Relaxed structures: Fm-3m CaTe(100) on F-43m InP(110)

6 cells of CaTe(100) on 5 of InP(110), with [01-3] along [1-11]; the film is strained by +3.5% and −2.4% in the plane and +0.1% along its normal. The learned potential PET-MAD placed the film on the substrate, for up to three pairs of terminations. DFT then relaxed up to 6 Å on each side of the interface, with the rest of the substrate held and the rest of the film rigid, and the same atoms of each slab alone.

The interface (36 Ca, 55 In, 55 P and 36 Te atoms), relaxed in r2SCAN+rVV10:
182
Lattice="-8.3241 5.886 0 -4.162 -11.772 0 0 0 53.76" pbc="T T F"
P -6.245 -7.537 6.94
P -10.407 -1.651 6.94
P -6.245 -1.651 6.94
P -2.083 -1.651 6.94
P -6.245 4.235 6.94
In -8.327 -6.304 7.601
In -4.165 -6.304 7.601
In -8.327 -0.418 7.601
In -4.165 -0.418 7.601
In -8.327 5.468 7.601
In -6.24 -8.842 9.16
In -10.403 -2.956 9.16
In -6.24 -2.956 9.16
In -2.079 -2.956 9.16
In -6.24 2.93 9.16
P -4.16 -10.306 9.26
P -8.322 -4.42 9.26
P -4.16 -4.42 9.26
P -8.322 1.466 9.26
P -4.16 1.466 9.26
P -6.242 -7.389 11.294
P -10.404 -1.503 11.294
P -6.242 -1.503 11.294
P -2.08 -1.503 11.294
P -6.242 4.383 11.294
In -8.322 -5.907 11.354
In -4.16 -5.907 11.354
In -8.322 -0.021 11.354
In -4.16 -0.021 11.354
In -8.322 5.865 11.354
P -4.162 -10.3 13.4
In -6.243 -8.829 13.4
P -8.324 -4.414 13.4
P -4.162 -4.415 13.4
In -10.405 -2.943 13.4
In -6.243 -2.943 13.4
In -2.081 -2.943 13.4
P -8.324 1.471 13.4
P -4.162 1.471 13.4
In -6.243 2.943 13.4
P -6.243 -7.357 15.481
In -8.324 -5.886 15.481
In -4.162 -5.886 15.481
P -10.405 -1.472 15.481
P -6.243 -1.472 15.481
P -2.081 -1.472 15.481
In -8.324 0 15.481
In -4.162 0 15.481
In 0 0 15.481
P -6.243 4.414 15.481
P -4.162 -10.3 17.562
In -6.243 -8.829 17.562
P -8.324 -4.414 17.562
P -4.162 -4.415 17.562
In -10.405 -2.943 17.562
In -6.243 -2.943 17.562
In -2.081 -2.943 17.562
P -8.324 1.471 17.562
P -4.162 1.471 17.562
In -6.243 2.943 17.562
P -6.243 -7.357 19.643
In -8.324 -5.886 19.643
In -4.162 -5.886 19.643
P -10.405 -1.472 19.643
P -6.243 -1.472 19.643
P -2.081 -1.472 19.643
In -8.324 0 19.643
In -4.162 0 19.643
In 0 0 19.643
P -6.243 4.414 19.643
P -4.162 -10.3 21.724
In -6.243 -8.829 21.724
P -8.324 -4.414 21.724
P -4.162 -4.415 21.724
In -10.405 -2.943 21.724
In -6.243 -2.943 21.724
In -2.081 -2.943 21.724
P -8.324 1.471 21.724
P -4.162 1.471 21.724
In -6.243 2.943 21.724
P -6.239 -7.303 23.758
In -8.336 -5.875 23.774
P -6.241 -1.521 23.838
P -2.095 -1.526 23.829
P -10.409 -1.439 23.793
In -8.299 -0.019 23.801
In -4.176 -0.04 23.787
P -6.234 4.384 23.819
In -8.333 5.828 23.76
In -4.157 -5.817 23.873
P -4.184 -10.189 25.709
In -6.335 -8.85 25.756
P -8.28 -4.354 25.856
In -10.396 -2.916 25.869
P -8.306 1.388 25.924
P -4.194 1.424 25.87
In -6.279 2.912 25.934
In -2.004 -2.97 25.96
In -6.193 -2.848 26.047
P -4.163 -4.421 26.068
In -8.382 -6.316 27.392
In -12.422 -5.875 27.62
In -4.301 -6.322 27.836
In -3.994 -0.273 27.772
P -6.408 -7.719 28.011
In -8.421 -0.169 27.951
P -6.343 4.347 28.034
P -10.438 -1.691 28.06
P -1.868 -1.576 28.058
P -6.156 -1.486 28.238
Te -11.803 -4.646 30.525
Te -9.383 1.171 30.524
Ca -8.464 4.119 30.659
Ca -6.451 -9.233 30.797
Ca -4.589 -3.264 30.793
Te -5.206 -6.266 30.907
Ca -10.591 -1.747 30.92
Te -3.338 -0.43 30.982
Ca -6.408 0.186 31.005
Ca -8.651 -5.683 31.064
Te -7.667 -2.79 31.091
Te -5.346 3.138 31.103
Te -6.381 -9.415 34.04
Ca -11.705 -4.615 34.022
Te -4.303 -3.538 34.008
Ca -9.552 1.28 34.017
Te -8.552 4.221 33.966
Ca -5.35 -6.475 34.088
Te -8.566 -5.601 34.124
Ca -7.506 -2.661 34.134
Te -10.633 -1.661 34.073
Ca -3.302 -0.588 34.097
Te -6.485 0.282 34.121
Ca -5.414 3.219 34.134
Ca -6.447 -9.485 37.239
Te -5.406 -6.542 37.239
Ca -8.528 -5.561 37.239
Te -11.649 -4.58 37.239
Ca -4.366 -3.599 37.239
Te -7.487 -2.618 37.239
Ca -10.609 -1.637 37.239
Te -3.325 -0.656 37.239
Ca -6.447 0.325 37.239
Te -9.568 1.306 37.239
Te -5.406 3.268 37.239
Ca -8.528 4.249 37.239
Te -6.447 -9.485 40.421
Ca -5.406 -6.542 40.421
Te -8.528 -5.561 40.421
Ca -11.649 -4.58 40.421
Te -4.366 -3.599 40.421
Ca -7.487 -2.618 40.421
Te -10.609 -1.637 40.421
Ca -3.325 -0.656 40.421
Te -6.447 0.325 40.421
Ca -9.568 1.306 40.421
Ca -5.406 3.268 40.421
Te -8.528 4.249 40.421
Ca -6.435 -9.485 43.622
Te -5.401 -6.54 43.569
Ca -8.517 -5.561 43.622
Te -11.645 -4.578 43.569
Ca -4.354 -3.599 43.622
Te -7.482 -2.616 43.569
Ca -10.598 -1.637 43.622
Te -3.321 -0.654 43.569
Ca -6.435 0.325 43.622
Te -9.563 1.308 43.569
Te -5.401 3.27 43.569
Ca -8.517 4.249 43.622
Ca -5.396 -6.543 46.658
Ca -11.639 -4.58 46.658
Ca -7.477 -2.619 46.658
Ca -3.315 -0.657 46.658
Ca -9.558 1.305 46.658
Ca -5.396 3.268 46.658
Te -6.437 -9.485 46.824
Te -8.518 -5.561 46.824
Te -4.356 -3.599 46.824
Te -10.599 -1.637 46.824
Te -6.437 0.325 46.824
Te -8.518 4.249 46.824

The strained slab of Fm-3m CaTe(100) alone (36 Ca and 36 Te atoms), relaxed in r2SCAN+rVV10:
72
Lattice="-8.3241 5.886 0 -4.162 -11.772 0 0 0 30.24" pbc="T T F"
Te -5.401 -6.546 7.127
Te -11.643 -4.585 7.129
Te -7.48 -2.622 7.127
Te -3.319 -0.659 7.128
Te -9.563 1.301 7.128
Te -5.4 3.264 7.127
Ca -6.44 -9.49 7.298
Ca -8.521 -5.566 7.297
Ca -4.36 -3.603 7.298
Ca -10.602 -1.641 7.297
Ca -6.438 0.32 7.297
Ca -8.521 4.243 7.296
Ca -5.401 -6.548 10.326
Ca -11.645 -4.585 10.326
Ca -7.483 -2.624 10.327
Ca -3.321 -0.662 10.327
Ca -9.564 1.3 10.325
Ca -5.401 3.262 10.326
Te -6.444 -9.49 10.381
Te -8.525 -5.566 10.381
Te -4.363 -3.604 10.382
Te -10.606 -1.642 10.381
Te -6.444 0.321 10.381
Te -8.525 4.244 10.381
Ca -6.448 -9.489 13.529
Te -5.407 -6.546 13.529
Ca -8.529 -5.565 13.529
Te -11.651 -4.584 13.529
Ca -4.367 -3.603 13.529
Te -7.488 -2.622 13.529
Ca -10.61 -1.641 13.529
Te -3.326 -0.66 13.529
Ca -6.448 0.321 13.529
Te -9.57 1.302 13.529
Te -5.407 3.264 13.529
Ca -8.529 4.245 13.529
Te -6.448 -9.489 16.711
Ca -5.407 -6.546 16.711
Te -8.529 -5.565 16.711
Ca -11.651 -4.584 16.711
Te -4.367 -3.603 16.711
Ca -7.488 -2.622 16.711
Te -10.61 -1.641 16.711
Ca -3.326 -0.66 16.711
Te -6.448 0.321 16.711
Ca -9.57 1.302 16.711
Ca -5.407 3.264 16.711
Te -8.529 4.245 16.711
Ca -6.437 -9.489 19.912
Te -5.403 -6.544 19.859
Ca -8.518 -5.565 19.912
Te -11.646 -4.582 19.859
Ca -4.356 -3.603 19.912
Te -7.484 -2.62 19.859
Ca -10.599 -1.641 19.912
Te -3.322 -0.658 19.859
Ca -6.437 0.321 19.912
Te -9.565 1.304 19.859
Te -5.403 3.266 19.859
Ca -8.518 4.245 19.912
Ca -5.397 -6.546 22.947
Ca -11.64 -4.584 22.947
Ca -7.478 -2.622 22.947
Ca -3.316 -0.66 22.947
Ca -9.559 1.302 22.947
Ca -5.397 3.264 22.947
Te -6.438 -9.489 23.113
Te -8.519 -5.565 23.113
Te -4.357 -3.603 23.113
Te -10.6 -1.641 23.113
Te -6.438 0.321 23.113
Te -8.519 4.245 23.113
